Relaxed crystal structures

BaMg9Rh2 (I41/amd), relaxed in r2SCAN:
{"group": "I4_1/amd", "origin": 2, "cell": {"a": 11.717, "c": 7.789}, "sites": [["Ba", "4a", 0, 0.75, 0.125], ["Mg", "4b", 0, 0.25, 0.375], ["Mg", "32i", 0.1237, 0.0519, 0.2032], ["Rh", "8d", 0, 0, 0.5]]}

AcMg9Ag2 (I41/amd), relaxed in r2SCAN:
{"group": "I4_1/amd", "origin": 2, "cell": {"a": 12.027, "c": 7.691}, "sites": [["Ac", "4a", 0, 0.75, 0.125], ["Mg", "4b", 0, 0.25, 0.375], ["Mg", "32i", 0.1229, 0.049, 0.1886], ["Ag", "8d", 0, 0, 0.5]]}

YCu9Si2 (I41/amd), relaxed in r2SCAN:
{"group": "I4_1/amd", "origin": 2, "cell": {"a": 9.92, "c": 6.385}, "sites": [["Y", "4a", 0, 0.75, 0.125], ["Cu", "4b", 0, 0.25, 0.375], ["Cu", "32i", 0.1226, 0.0445, 0.1861], ["Si", "8d", 0, 0, 0.5]]}

SrMg9Pt2 (I41/amd), relaxed in r2SCAN:
{"group": "I4_1/amd", "origin": 2, "cell": {"a": 11.702, "c": 7.662}, "sites": [["Sr", "4a", 0, 0.75, 0.125], ["Mg", "4b", 0, 0.25, 0.375], ["Mg", "32i", 0.1233, 0.0513, 0.1974], ["Pt", "8d", 0, 0, 0.5]]}

BaMg2Hg9 (I41/amd), relaxed in r2SCAN:
{"group": "I4_1/amd", "origin": 2, "cell": {"a": 12.247, "c": 7.873}, "sites": [["Ba", "4a", 0, 0.75, 0.125], ["Mg", "8d", 0, 0, 0.5], ["Hg", "4b", 0, 0.25, 0.375], ["Hg", "32i", 0.1209, 0.0542, 0.1711]]}

SrMg9Pt2 (I41/amd), relaxed in PBEsol:
{"group": "I4_1/amd", "origin": 2, "cell": {"a": 11.662, "c": 7.609}, "sites": [["Sr", "4a", 0, 0.75, 0.125], ["Mg", "4b", 0, 0.25, 0.375], ["Mg", "32i", 0.123, 0.0515, 0.1957], ["Pt", "8d", 0, 0, 0.5]]}
